Relaxed structures: R-3m Bi2Te3(0001) on P21/c BaO2H2(001)

6 cells of Bi2Te3(0001) on 2 of BaO2H2(001), with [10-10] along [010]; the film is strained by +2.4% and +1.7% in the plane and −2.5% along its normal. The learned potential PET-MAD placed the film on the substrate, for up to three pairs of terminations. DFT then relaxed up to 6 Å on each side of the interface, with the rest of the substrate held and the rest of the film rigid, and the same atoms of each slab alone.

The interface (32 Ba, 36 Bi, 64 H, 64 O and 54 Te atoms), relaxed in r2SCAN+rVV10:
250
Lattice="0 7.7902 0 -13.3965 0 0 0 0 61.44" pbc="T T F"
Ba -13.1 3.865 6.818
Ba -6.402 3.865 6.818
H -9.771 4.012 6.988
H -3.072 4.012 6.988
O -10.565 3.449 7.085
O -3.867 3.449 7.085
H -10.984 5.718 7.08
H -4.286 5.718 7.08
O -8.314 5.296 7.275
O -1.615 5.296 7.275
Ba -9.963 0.975 7.448
Ba -3.265 0.975 7.448
O -7.405 1.445 7.376
O -0.707 1.445 7.376
O -11.582 6.317 7.547
O -4.884 6.317 7.547
H -13.259 1.226 7.805
H -6.561 1.226 7.805
H -8.896 5.841 7.825
H -2.198 5.841 7.825
H -10.381 6.612 8.725
H -3.683 6.612 8.725
H -8.11 2.004 9.148
H -1.412 2.004 9.148
O -9.555 6.791 9.244
O -2.856 6.791 9.244
O -11.903 1.167 9.297
O -5.205 1.167 9.297
Ba -6.839 6.752 9.316
Ba -0.141 6.752 9.316
H -12.308 2.044 9.396
H -5.61 2.044 9.396
H -7.277 3.701 9.458
H -0.579 3.701 9.458
O -13.042 3.96 9.483
O -6.344 3.96 9.483
O -8.757 2.253 9.831
O -2.059 2.253 9.831
Ba -10.438 4.277 9.984
Ba -3.74 4.277 9.984
Ba -10.16 0.403 11.366
Ba -3.462 0.403 11.366
O -11.893 6.209 11.522
O -5.195 6.209 11.522
O -7.55 0.046 11.878
O -0.852 0.046 11.878
H -8.307 6.041 11.872
H -1.609 6.041 11.872
H -13.338 7.479 11.901
H -6.64 7.479 11.901
Ba -7.064 2.765 12.014
Ba -0.365 2.765 12.014
O -8.687 5.148 12
O -1.988 5.148 12
H -12.49 5.743 12.135
H -5.791 5.743 12.135
O -11.094 2.829 12.221
O -4.396 2.829 12.221
H -10.279 2.742 12.776
H -3.581 2.742 12.776
H -7.395 5.048 13.2
H -0.696 5.048 13.2
H -11.883 2.047 13.84
H -5.184 2.047 13.84
O -13.278 4.962 13.754
O -6.58 4.962 13.754
O -8.987 2.642 13.975
O -2.289 2.642 13.975
Ba -10.61 5.025 13.961
Ba -3.912 5.025 13.961
H -11.034 0.311 14.074
H -4.336 0.311 14.074
H -9.366 1.75 14.103
H -2.668 1.75 14.103
O -10.123 7.744 14.097
O -3.425 7.744 14.097
O -12.489 1.574 14.442
O -5.791 1.574 14.442
Ba -7.519 7.395 14.664
Ba -0.821 7.395 14.664
Ba -7.209 3.5 15.934
Ba -0.511 3.5 15.934
O -8.937 5.469 16.156
O -2.239 5.469 16.156
O -11.303 3.849 16.501
O -4.605 3.849 16.501
H -10.392 4.206 16.524
H -3.694 4.206 16.524
H -12.06 5.645 16.495
H -5.362 5.645 16.495
Ba -10.816 1.13 16.637
Ba -4.118 1.13 16.637
O -12.439 6.537 16.622
O -5.741 6.537 16.622
O -8.148 1.067 16.844
O -1.45 1.067 16.844
H -9.544 5.943 16.757
H -2.846 5.943 16.757
H -7.334 1.153 17.398
H -0.635 1.153 17.398
H -11.147 6.637 17.822
H -4.449 6.637 17.822
O -10.332 6.724 18.376
O -3.634 6.724 18.376
H -8.937 1.848 18.463
H -2.239 1.848 18.463
O -12.74 1.253 18.598
O -6.041 1.253 18.598
Ba -7.665 6.66 18.584
Ba -0.966 6.66 18.584
H -13.119 2.146 18.726
H -6.421 2.146 18.726
H -8.089 3.584 18.696
H -1.39 3.584 18.696
O -7.178 3.941 18.72
O -0.48 3.941 18.72
O -9.535 2.292 19.09
O -2.84 2.299 19.082
Ba -4.563 4.297 19.225
Ba -11.267 4.281 19.254
Ba -10.989 0.358 20.611
Ba -4.286 0.406 20.636
O -12.677 6.171 20.728
O -5.946 6.156 20.776
O -1.619 0.043 21.108
H -2.393 5.973 21.139
H -7.457 7.486 21.127
H -0.715 7.469 21.075
O -8.393 7.744 21.071
H -9.137 5.852 21.215
Ba -7.853 2.766 21.298
Ba -1.17 2.825 21.295
O -5.201 2.921 21.346
O -2.782 5.09 21.261
O -11.879 2.854 21.385
O -9.542 4.986 21.387
H -13.232 5.795 21.437
H -6.594 5.818 21.42
H -11.038 2.655 21.863
H -4.4 2.694 21.885
H -1.431 5.088 22.595
H -8.151 5.006 22.752
H -12.505 1.927 22.879
H -5.782 1.844 22.973
O -9.818 2.238 23.028
O -3.167 2.377 22.975
Ba -4.71 4.889 23.085
O -0.575 5.16 23.057
O -6.384 1.137 23.233
Ba -11.428 4.742 23.244
O -7.286 5.171 23.166
O -13.034 1.399 23.496
H -10.45 1.681 23.504
H -3.613 1.67 23.463
H -4.885 0.045 23.614
H -11.697 0.063 23.65
O -10.935 7.241 23.584
O -4.027 7.364 23.561
Ba -8.375 7.59 23.708
Ba -1.492 7.593 23.715
Te -11.375 1.569 26.584
Te -6.904 1.611 26.679
Te -2.462 1.64 26.73
Te -9.158 5.439 26.697
Te -4.667 5.51 26.747
Te -0.191 5.479 26.681
Bi -9.177 2.811 28.329
Bi -0.166 2.86 28.333
Bi -11.369 6.779 28.31
Bi -4.698 2.936 28.411
Bi -6.924 6.817 28.373
Bi -2.418 6.826 28.386
Te -9.14 0.292 30.364
Te -4.678 0.278 30.353
Te -0.201 0.308 30.357
Te -11.374 4.203 30.366
Te -6.915 4.195 30.37
Te -2.434 4.187 30.354
Bi -11.373 1.596 32.369
Bi -6.907 1.596 32.369
Bi -2.442 1.596 32.369
Bi -9.14 5.491 32.369
Bi -4.674 5.491 32.369
Bi -0.209 5.491 32.369
Te -9.139 2.9 34.042
Te -4.674 2.9 34.042
Te -0.208 2.9 34.042
Te -11.372 6.795 34.042
Te -6.907 6.795 34.042
Te -2.441 6.795 34.042
Te -9.139 0.283 36.974
Te -4.674 0.283 36.974
Te -0.208 0.283 36.974
Te -11.372 4.178 36.974
Te -6.907 4.178 36.974
Te -2.441 4.178 36.974
Bi -11.372 1.586 38.647
Bi -6.907 1.586 38.647
Bi -2.442 1.586 38.647
Bi -9.14 5.481 38.647
Bi -4.674 5.481 38.647
Bi -0.209 5.481 38.647
Te -9.139 2.889 40.639
Te -4.674 2.889 40.639
Te -0.208 2.889 40.639
Te -11.372 6.784 40.639
Te -6.907 6.784 40.639
Te -2.441 6.784 40.639
Bi -9.14 0.298 42.633
Bi -4.674 0.298 42.633
Bi -0.209 0.298 42.633
Bi -11.373 4.193 42.633
Bi -6.907 4.193 42.633
Bi -2.442 4.193 42.633
Te -11.372 1.602 44.305
Te -6.907 1.602 44.305
Te -2.441 1.602 44.305
Te -9.139 5.497 44.305
Te -4.674 5.497 44.305
Te -0.208 5.497 44.305
Te -9.139 2.879 47.237
Te -4.674 2.879 47.237
Te -0.208 2.879 47.237
Te -11.372 6.774 47.237
Te -6.907 6.774 47.237
Te -2.441 6.774 47.237
Bi -9.14 0.288 48.91
Bi -4.674 0.288 48.91
Bi -0.209 0.288 48.91
Bi -11.372 4.183 48.91
Bi -6.907 4.183 48.91
Bi -2.442 4.183 48.91
Te -11.369 1.591 50.905
Te -6.903 1.591 50.905
Te -2.438 1.591 50.905
Te -9.136 5.487 50.905
Te -4.67 5.487 50.905
Te -0.205 5.487 50.905
Bi -9.133 2.897 52.935
Bi -4.667 2.897 52.935
Bi -0.202 2.897 52.935
Bi -11.366 6.792 52.935
Bi -6.9 6.792 52.935
Bi -2.435 6.792 52.935
Te -9.133 0.306 54.597
Te -4.667 0.306 54.597
Te -0.202 0.306 54.597
Te -11.366 4.202 54.597
Te -6.9 4.202 54.597
Te -2.434 4.202 54.597

The strained slab of R-3m Bi2Te3(0001) alone (36 Bi and 54 Te atoms), relaxed in r2SCAN+rVV10:
90
Lattice="0 7.7902 0 -13.3965 0 0 0 0 40.96" pbc="T T F"
Te -11.368 1.581 6.532
Te -6.902 1.581 6.532
Te -2.437 1.58 6.532
Te -9.135 5.476 6.532
Te -4.67 5.476 6.532
Te -0.204 5.476 6.532
Bi -9.135 2.879 8.192
Bi -4.669 2.879 8.192
Bi -0.204 2.878 8.192
Bi -11.368 6.774 8.192
Bi -6.902 6.774 8.192
Bi -2.437 6.774 8.192
Te -9.136 0.288 10.197
Te -4.671 0.288 10.198
Te -0.205 0.288 10.197
Te -11.369 4.184 10.198
Te -6.903 4.184 10.198
Te -2.438 4.183 10.198
Bi -11.371 1.591 12.206
Bi -6.905 1.591 12.206
Bi -2.44 1.591 12.206
Bi -9.138 5.486 12.206
Bi -4.672 5.486 12.206
Bi -0.207 5.486 12.206
Te -9.137 2.894 13.879
Te -4.672 2.894 13.879
Te -0.206 2.894 13.879
Te -11.37 6.79 13.879
Te -6.905 6.79 13.879
Te -2.439 6.79 13.879
Te -9.137 0.277 16.811
Te -4.672 0.277 16.811
Te -0.206 0.277 16.811
Te -11.37 4.172 16.811
Te -6.905 4.172 16.811
Te -2.439 4.172 16.811
Bi -11.37 1.581 18.484
Bi -6.905 1.581 18.484
Bi -2.439 1.581 18.484
Bi -9.138 5.476 18.484
Bi -4.672 5.476 18.484
Bi -0.207 5.476 18.484
Te -9.137 2.884 20.476
Te -4.672 2.884 20.476
Te -0.206 2.884 20.476
Te -11.37 6.779 20.476
Te -6.905 6.779 20.476
Te -2.439 6.779 20.476
Bi -9.138 0.292 22.469
Bi -4.672 0.292 22.469
Bi -0.207 0.292 22.469
Bi -11.371 4.188 22.469
Bi -6.905 4.188 22.469
Bi -2.44 4.188 22.469
Te -11.37 1.596 24.142
Te -6.905 1.596 24.142
Te -2.439 1.596 24.142
Te -9.137 5.491 24.142
Te -4.672 5.491 24.142
Te -0.206 5.491 24.142
Te -9.137 2.874 27.074
Te -4.672 2.874 27.074
Te -0.206 2.874 27.074
Te -11.37 6.769 27.074
Te -6.905 6.769 27.074
Te -2.439 6.769 27.074
Bi -9.138 0.282 28.747
Bi -4.672 0.282 28.747
Bi -0.207 0.282 28.747
Bi -11.37 4.178 28.747
Bi -6.905 4.178 28.747
Bi -2.439 4.178 28.747
Te -11.367 1.586 30.742
Te -6.901 1.586 30.742
Te -2.436 1.586 30.742
Te -9.134 5.481 30.742
Te -4.668 5.481 30.742
Te -0.203 5.481 30.742
Bi -9.131 2.892 32.772
Bi -4.665 2.892 32.772
Bi -0.2 2.892 32.772
Bi -11.364 6.787 32.772
Bi -6.898 6.787 32.772
Bi -2.433 6.787 32.772
Te -9.131 0.301 34.434
Te -4.665 0.301 34.434
Te -0.2 0.301 34.434
Te -11.363 4.196 34.434
Te -6.898 4.196 34.434
Te -2.433 4.196 34.434
